Relaxed point defects in SiC (R3m)

Each is one defect in a periodic cell, named by the atoms that it adds and removes. Nearby atoms may have rearranged, and its site needn't be the most stable one. Unless it was free, the lattice is the bulk crystal's, which may come from another functional.

One interstitial C atom (C61Si60, charge -2), loosely relaxed in r2SCAN:
121
Lattice="9.2347 5.3317 0 0 10.6633 0 0 3.5544 12.5918" pbc="T T T"
Si 1.543 2.659 0.01
Si 0.012 5.338 0.006
Si 3.099 5.317 0.011
Si 1.567 7.983 0.033
Si 4.635 7.992 0.005
Si 7.707 8.02 0.031
Si 3.083 10.654 0.011
Si 6.161 10.676 0.012
Si 4.631 13.328 -0.001
C 1.547 2.658 1.905
C 0.01 5.332 1.903
C 3.09 5.323 1.907
C 6.169 5.33 1.894
C 1.558 7.988 1.924
C 4.632 7.992 1.905
C 7.706 8.005 1.919
C 0.009 10.658 1.9
C 3.089 10.655 1.907
C 6.166 10.666 1.908
C 4.629 13.326 1.903
C 7.706 13.33 1.892
Si 3.087 3.548 2.532
Si 0.011 3.556 2.536
Si 1.549 6.213 2.539
Si 4.629 6.213 2.528
Si 7.704 6.219 2.53
Si 0.007 8.883 2.531
Si 3.094 8.88 2.541
Si 6.167 8.889 2.539
Si 1.547 11.543 2.529
Si 4.627 11.55 2.534
Si 7.705 11.56 2.526
Si 6.169 14.22 2.527
C 3.081 3.546 4.42
C 0.012 3.553 4.41
C 1.542 6.214 4.424
C 4.619 6.215 4.408
C 7.704 6.221 4.415
C 0.005 8.885 4.42
C 3.092 8.882 4.426
C 6.166 8.885 4.42
C 1.551 11.541 4.408
C 4.624 11.546 4.423
C 7.7 11.557 4.405
C 6.163 14.219 4.417
Si 0.015 1.777 5.048
Si 4.62 4.441 5.05
Si 7.711 9.781 5.046
Si 1.54 4.437 5.059
Si 3.083 7.103 5.054
Si 6.155 7.101 5.053
Si 1.547 9.77 5.054
Si 4.633 9.768 5.068
Si 3.081 12.431 5.055
Si 6.164 12.442 5.052
Si 9.234 12.44 5.054
Si 7.7 15.112 5.06
C 1.541 4.437 6.943
C 3.076 7.1 6.931
C 6.127 7.085 6.907
C 1.547 9.768 6.932
C 7.718 9.777 6.903
C 0.012 12.448 6.907
C 3.08 12.429 6.939
C 6.159 12.441 6.931
C 9.234 12.442 6.937
C 4.612 15.096 6.928
C 7.699 15.112 6.946
C 4.633 9.767 6.952
Si 3.075 5.324 7.569
Si 1.54 7.99 7.568
Si 4.627 7.983 7.589
Si 7.637 7.963 7.616
Si 3.086 10.65 7.577
Si 0.003 10.679 7.592
Si 6.183 10.651 7.594
Si 9.223 10.657 7.567
Si 1.527 13.316 7.567
Si 4.614 13.325 7.569
Si 7.692 13.334 7.573
Si 6.151 15.996 7.589
C 7.858 7.23 9.335
C 7.144 8.532 9.331
C 3.042 5.301 9.462
C 0.003 5.365 9.468
C 4.53 7.942 9.464
C 1.539 7.954 9.46
C 0.095 10.511 9.473
C 3.089 10.635 9.469
C 6.087 10.815 9.474
C 1.554 13.305 9.468
C 4.578 13.334 9.461
C 7.684 13.341 9.466
C 6.069 15.915 9.465
Si 6.15 7.092 10.047
Si 1.511 4.419 10.08
Si 3.042 7.063 10.076
Si 1.592 9.695 10.087
Si 4.654 9.742 10.066
Si 7.628 9.985 10.121
Si 0.135 12.257 10.119
Si 3.091 12.412 10.081
Si 6.118 12.515 10.086
Si 9.231 12.461 10.079
Si 4.566 15.08 10.079
Si 7.688 15.131 10.068
C 1.544 4.437 11.972
C 0.007 7.118 11.976
C 3.078 7.094 11.974
C 6.166 7.111 11.955
C 1.565 9.761 11.984
C 4.631 9.768 11.968
C 7.712 9.811 11.999
C 0.042 12.423 11.999
C 3.092 12.428 11.978
C 6.163 12.46 11.983
C 4.61 15.101 11.976
C 7.702 15.11 11.969
Si 6.175 8.881 12.572
Si 0.012 14.214 12.59
Si 7.705 16.888 12.573

One interstitial C atom (C61Si60, charge +1, atomic moments summing to 0.6 μB), loosely relaxed in r2SCAN:
121
Lattice="9.2347 5.3317 0 0 10.6633 0 0 3.5544 12.5918" pbc="T T T"
Si 3.072 5.321 0.003
Si 6.147 5.319 0.01
Si 1.539 7.994 0.002
Si 4.611 7.987 0.013
Si 3.074 10.651 0.002
Si 6.148 10.656 0.014
Si 4.619 13.319 0.001
Si 7.693 13.318 0.01
Si 9.23 15.982 0.001
C 1.611 2.614 1.805
C 3.075 5.322 1.9
C 6.152 5.318 1.902
C 0.007 5.361 1.854
C 1.545 8.003 1.893
C 4.625 7.989 1.91
C 7.718 7.989 1.914
C 3.076 10.654 1.9
C 6.153 10.654 1.91
C 4.63 13.317 1.893
C 7.699 13.309 1.91
C 9.23 15.981 1.898
Si 0.094 3.547 2.249
Si 3.101 3.542 2.5
Si 1.551 6.24 2.511
Si 4.615 6.212 2.526
Si 7.691 6.194 2.526
Si 3.081 8.886 2.523
Si 6.161 8.886 2.538
Si 1.531 11.536 2.509
Si 4.609 11.546 2.527
Si 7.69 11.529 2.533
Si 6.159 14.2 2.523
Si 9.232 14.204 2.525
C 0.456 3.811 4.017
C 3.123 3.549 4.4
C 7.614 6.114 4.412
C 4.6 6.213 4.417
C 1.573 6.319 4.405
C 3.06 8.91 4.412
C 6.081 8.876 4.431
C 4.587 11.55 4.417
C 7.684 11.518 4.439
C 1.493 11.557 4.413
C 6.141 14.176 4.413
C 9.215 14.201 4.417
C 8.758 8.616 4.795
Si 4.641 4.435 5.045
Si 1.731 4.607 5.042
Si 3.094 7.159 5.047
Si 1.515 9.76 5.044
Si 3.048 12.445 5.048
Si 7.657 15.036 5.05
Si 9.122 6.867 5.131
Si 6.123 7.086 5.053
Si 4.561 9.79 5.054
Si 6.121 12.428 5.054
Si 9.226 12.437 5.056
Si 7.473 9.83 5.211
C 1.512 4.446 6.899
C 3.067 7.112 6.932
C 6.138 7.102 6.936
C 1.514 9.767 6.932
C 4.588 9.778 6.942
C 3.054 12.437 6.927
C 6.127 12.433 6.942
C 9.215 12.435 6.936
C 4.6 15.102 6.928
C 7.672 15.084 6.939
C 7.622 9.796 7.041
C 9.201 17.729 6.982
Si 1.516 13.318 7.545
Si 3.068 5.335 7.565
Si 1.523 7.991 7.564
Si 4.601 8 7.57
Si 7.66 7.987 7.596
Si 3.049 10.66 7.568
Si 6.094 10.681 7.628
Si 9.206 10.669 7.57
Si 4.593 13.329 7.566
Si 7.669 13.315 7.574
Si 6.138 15.986 7.569
Si 9.21 15.955 7.6
C 1.52 13.32 9.438
C 3.062 5.325 9.45
C 1.525 7.991 9.454
C 4.609 7.996 9.457
C 7.678 7.988 9.474
C 3.059 10.659 9.457
C 6.123 10.667 9.498
C 9.221 10.654 9.457
C 4.6 13.326 9.458
C 7.676 13.317 9.464
C 6.139 15.989 9.458
C 9.216 15.977 9.476
Si 1.524 4.426 10.064
Si 3.072 7.106 10.065
Si 6.142 7.1 10.088
Si 1.529 9.766 10.078
Si 4.594 9.769 10.095
Si 7.677 9.769 10.085
Si 3.062 12.435 10.075
Si 6.135 12.439 10.096
Si 9.222 12.431 10.075
Si 4.602 15.099 10.079
Si 7.673 15.095 10.082
Si 9.221 17.762 10.082
C 1.534 4.416 11.941
C 3.087 7.104 11.944
C 0 7.099 11.97
C 6.153 7.099 11.973
C 1.54 9.771 11.96
C 4.607 9.765 11.978
C 7.687 9.763 11.972
C 3.075 12.432 11.965
C 6.148 12.436 11.981
C 4.61 15.098 11.968
C 7.679 15.1 11.963
C 9.23 17.761 11.969
Si 1.57 6.188 12.533
Si 7.683 11.536 12.59
Si 9.23 14.233 12.558

One interstitial C atom (C61Si60, charge +3, atomic moments summing to 0.6 μB), loosely relaxed in r2SCAN:
121
Lattice="9.2347 5.3317 0 0 10.6633 0 0 3.5544 12.5918" pbc="T T T"
Si 1.472 2.654 0.036
Si 3.032 5.344 0.039
Si 9.208 5.33 0.01
Si 1.511 7.997 0.011
Si 4.581 8.037 0.041
Si 7.664 8.004 0.015
Si 3.045 10.661 0.014
Si 6.132 10.661 0.013
Si 9.208 10.667 0.012
Si 4.478 2.624 0.072
Si 6.107 5.448 0.072
C 1.51 2.657 1.911
C 3.059 5.329 1.921
C 6.134 5.336 1.925
C 1.519 7.994 1.895
C 4.597 8 1.923
C 7.675 7.991 1.906
C 3.063 10.657 1.9
C 6.14 10.655 1.904
C 9.215 10.665 1.898
C 4.588 13.317 1.923
C 7.656 13.339 1.852
C 9.216 15.991 1.898
Si 3.041 3.549 2.538
Si 1.518 6.222 2.533
Si 4.591 6.227 2.547
Si 7.688 6.221 2.532
Si 3.055 8.884 2.533
Si 6.141 8.878 2.535
Si 9.214 8.887 2.526
Si 1.526 11.542 2.523
Si 4.601 11.528 2.54
Si 7.675 11.556 2.508
Si 6.132 14.211 2.525
Si 9.215 14.213 2.504
C 3.062 3.533 4.411
C 1.54 6.211 4.424
C 4.617 6.21 4.449
C 7.696 6.206 4.429
C 3.072 8.872 4.425
C 6.154 8.869 4.443
C 9.228 8.88 4.409
C 1.542 11.53 4.4
C 4.615 11.528 4.427
C 7.692 11.557 4.392
C 6.147 14.202 4.404
C 9.233 14.199 4.388
Si 0.021 1.765 5.007
Si 1.533 4.432 5.037
Si 4.597 4.411 5.016
Si 3.072 7.104 5.048
Si 6.165 7.091 5.023
Si 1.531 9.759 5.029
Si 4.607 9.754 5.047
Si 7.7 9.789 5.011
Si 3.074 12.418 5.034
Si 6.153 12.425 5.033
Si 9.234 12.431 5.027
Si 7.704 15.073 5.004
C 1.546 4.428 6.93
C 0.018 7.093 6.92
C 1.545 9.754 6.924
C 7.708 9.804 6.893
C 0.05 12.415 6.884
C 3.089 12.408 6.924
C 6.162 12.42 6.926
C 4.589 15.06 6.896
C 7.73 15.055 6.881
C 3.092 7.093 6.972
C 4.625 9.745 6.971
C 6.207 7.066 7.082
Si 4.604 7.99 7.537
Si 7.849 8.067 7.452
Si 0.012 10.642 7.534
Si 1.572 13.314 7.548
Si 7.713 13.287 7.547
Si 6.163 15.808 7.453
Si 0.019 5.334 7.554
Si 3.075 5.306 7.563
Si 1.531 7.991 7.564
Si 3.067 10.648 7.564
Si 6.164 10.658 7.561
Si 4.615 13.289 7.554
Si 6.434 6.936 9.155
C 7.837 8.036 9.332
C 6.181 15.834 9.333
C 1.561 13.318 9.443
C 7.703 13.293 9.442
C 9.231 15.982 9.435
C 3.077 5.325 9.459
C 1.525 7.993 9.46
C 6.147 10.645 9.457
C 3.062 10.653 9.459
C 9.232 10.652 9.453
C 4.613 13.314 9.452
C 4.62 7.981 9.717
Si 1.526 4.423 10.084
Si 1.526 9.766 10.088
Si 7.695 9.777 10.074
Si 0.048 12.42 10.061
Si 3.079 12.443 10.087
Si 6.153 12.439 10.084
Si 9.218 12.417 10.088
Si 4.603 15.082 10.075
Si 7.724 15.052 10.061
Si 2.955 7.048 10.155
Si 4.595 9.889 10.154
C 5.556 7.44 10.66
C 7.654 15.112 11.94
C 9.195 17.78 11.939
C 1.51 4.442 11.968
C 3.004 7.106 12.008
C 5.988 7.189 11.954
C 1.508 9.777 11.967
C 4.569 9.817 12.009
C 7.663 9.763 11.962
C 3.046 12.45 11.969
C 6.128 12.442 11.969
C 9.194 12.441 11.969
C 4.599 15.114 11.962
Si 7.673 16.881 12.557

One interstitial C atom (C61Si60, charge -1, atomic moments summing to 0.5 μB), loosely relaxed in r2SCAN:
121
Lattice="9.2347 5.3317 0 0 10.6633 0 0 3.5544 12.5918" pbc="T T T"
Si 1.545 2.659 0.014
Si 0.014 5.332 0.014
Si 3.095 5.318 0.018
Si 1.57 7.979 0.038
Si 4.632 7.996 0.014
Si 7.703 8.02 0.036
Si 0.009 10.658 0.002
Si 3.084 10.656 0.015
Si 6.162 10.672 0.018
Si 4.629 13.326 0.009
Si 7.709 13.326 0
C 1.547 2.658 1.906
C 0.009 5.331 1.907
C 3.088 5.322 1.91
C 6.165 5.327 1.899
C 1.556 7.988 1.925
C 4.629 7.993 1.908
C 7.704 8.004 1.92
C 0.007 10.658 1.899
C 3.088 10.656 1.907
C 6.165 10.665 1.91
C 4.629 13.326 1.906
C 7.704 13.329 1.898
Si 3.086 3.548 2.535
Si 0.01 3.555 2.536
Si 1.548 6.212 2.542
Si 4.625 6.213 2.529
Si 7.703 6.217 2.53
Si 0.007 8.883 2.534
Si 3.092 8.881 2.543
Si 6.164 8.888 2.539
Si 1.547 11.543 2.53
Si 4.626 11.55 2.536
Si 7.703 11.557 2.53
Si 6.168 14.218 2.533
C 3.08 3.546 4.422
C 0.01 3.553 4.411
C 1.543 6.213 4.427
C 4.615 6.211 4.408
C 7.701 6.219 4.414
C 0.006 8.885 4.422
C 3.091 8.882 4.427
C 6.164 8.884 4.42
C 1.549 11.542 4.408
C 4.624 11.547 4.423
C 7.7 11.558 4.408
C 6.163 14.218 4.42
Si 0.014 1.775 5.04
Si 4.619 4.439 5.049
Si 6.15 7.099 5.038
Si 7.709 9.782 5.039
Si 1.54 4.436 5.058
Si 0.001 7.108 5.052
Si 3.083 7.103 5.053
Si 1.547 9.771 5.052
Si 4.63 9.77 5.063
Si 3.081 12.431 5.053
Si 6.163 12.441 5.051
Si 7.701 15.11 5.056
C 1.541 4.437 6.946
C -0.001 7.109 6.938
C 3.077 7.1 6.934
C 6.119 7.08 6.897
C 1.547 9.767 6.933
C 4.631 9.77 6.949
C 7.714 9.779 6.901
C 0.012 12.444 6.903
C 3.079 12.43 6.94
C 6.159 12.442 6.933
C 4.613 15.097 6.931
C 7.701 15.11 6.945
Si 3.076 5.324 7.568
Si 1.541 7.99 7.565
Si 4.624 7.989 7.574
Si 7.63 7.957 7.554
Si 0.005 10.673 7.585
Si 3.083 10.652 7.571
Si 6.176 10.657 7.586
Si 9.224 10.656 7.561
Si 1.527 13.316 7.562
Si 4.613 13.326 7.565
Si 7.694 13.332 7.569
Si 6.155 15.993 7.574
C 7.871 7.273 9.304
C 7.187 8.524 9.29
C 3.051 5.309 9.464
C 1.548 7.953 9.46
C 4.558 7.967 9.464
C 0.089 10.518 9.474
C 3.082 10.643 9.465
C 9.23 10.685 9.464
C 6.082 10.807 9.476
C 1.546 13.304 9.466
C 4.583 13.344 9.46
C 7.688 13.331 9.465
C 6.099 15.928 9.463
Si 1.513 4.421 10.083
Si 0.001 7.122 10.081
Si 3.054 7.071 10.084
Si 6.114 7.06 10.059
Si 1.59 9.697 10.09
Si 4.631 9.769 10.076
Si 7.62 9.997 10.136
Si 0.144 12.251 10.138
Si 3.089 12.42 10.082
Si 6.118 12.514 10.09
Si 4.575 15.086 10.085
Si 7.702 15.105 10.075
C 1.543 4.436 11.972
C 0.007 7.112 11.976
C 3.083 7.096 11.976
C 6.174 7.111 11.953
C 1.564 9.758 11.984
C 4.628 9.77 11.972
C 7.704 9.805 12.001
C 0.038 12.419 12.003
C 3.09 12.432 11.977
C 6.161 12.458 11.983
C 4.615 15.103 11.977
C 7.704 15.106 11.972
Si 6.169 8.886 12.59
